Relaxed structures from a DFT study of the aqueous oxidation of the Si-H bond of SiHF2-H by peracetic acid; 3 further explicit waters, multistep oxidation

They can include metastable forms and fragments. Learned potentials proposed many of the starting structures.

The reactants' complex (2 C, 2 F, 12 H, 6 O and 1 Si atoms, singlet), relaxed in B3LYP-D4 in a continuum of water:
23
pbc="F F F"
F -2.936 0.415 0.303
Si -2.399 0.274 1.822
F -3.806 0.257 2.648
H -1.735 1.495 2.284
O -0.315 0.241 0.458
O 0.847 0.175 1.28
C 1.661 -0.853 0.934
C 2.825 -0.939 1.872
O 1.44 -1.591 -0.003
O -0.579 -1.551 -2.003
O -0.721 0.873 -3.261
O 0.066 2.241 -1.083
H -1.82 -1.044 2.092
H -0.245 -2.282 -2.545
H 3.743 -1.066 1.281
H 2.901 -0.057 2.518
H 2.69 -1.839 2.494
H 0.055 -1.479 -1.257
H -0.65 -0.035 -2.869
H -0.146 1.079 -0.119
H -0.091 0.883 -3.997
H -0.558 2.962 -0.902
H -0.225 1.841 -1.948

The products' complex (2 C, 2 F, 12 H, 6 O and 1 Si atoms, singlet), relaxed in B3LYP-D4 in a continuum of water:
23
pbc="F F F"
F 0.353 -2.562 3.138
Si 0.157 -1.246 2.229
F 1.671 -0.75 1.983
H -0.126 -1.979 0.033
O -0.579 -1.596 0.857
O -1.131 1.172 -1.283
C -1.173 1.522 -0.104
C -2.455 1.792 0.628
O -0.097 1.68 0.642
O 0.941 -0.107 -2.501
O 0.525 -2.51 -1.3
O 2.223 1.058 -0.394
H -0.565 -0.263 3.026
H 0.734 -1.696 -1.825
H -2.394 2.755 1.155
H -3.305 1.784 -0.064
H -2.593 1.008 1.39
H 1.985 0.595 -1.231
H 0.165 0.408 -2.166
H 1.38 -2.934 -1.129
H 0.992 0.055 -3.455
H 2.521 0.358 0.209
H 0.771 1.456 0.162

An intermediate (2 C, 2 F, 12 H, 6 O and 1 Si atoms, singlet), relaxed in B3LYP-D4 in a continuum of water:
23
pbc="F F F"
F -0.564 1.778 4.121
Si -0.034 1.241 2.602
F -1.401 0.326 2.377
H -0.036 2.608 2.03
O 0.538 0.838 0.864
O 0.769 -0.579 0.722
C 1.579 -0.887 -0.305
C 1.792 -2.369 -0.386
O 2.052 -0.06 -1.062
O -2.946 -0.124 0.042
O -1.139 1.351 -1.031
O 0.072 0.441 -3.105
H 1.097 0.47 3.152
H -0.435 1.221 -0.3
H 2.874 -2.564 -0.325
H 1.268 -2.909 0.412
H 1.439 -2.714 -1.37
H -2.531 -0.132 0.927
H -2.945 -1.05 -0.249
H -1.908 0.741 -0.738
H -0.725 1 -1.901
H 0.938 0.266 -2.687
H 0.246 1.108 -3.789
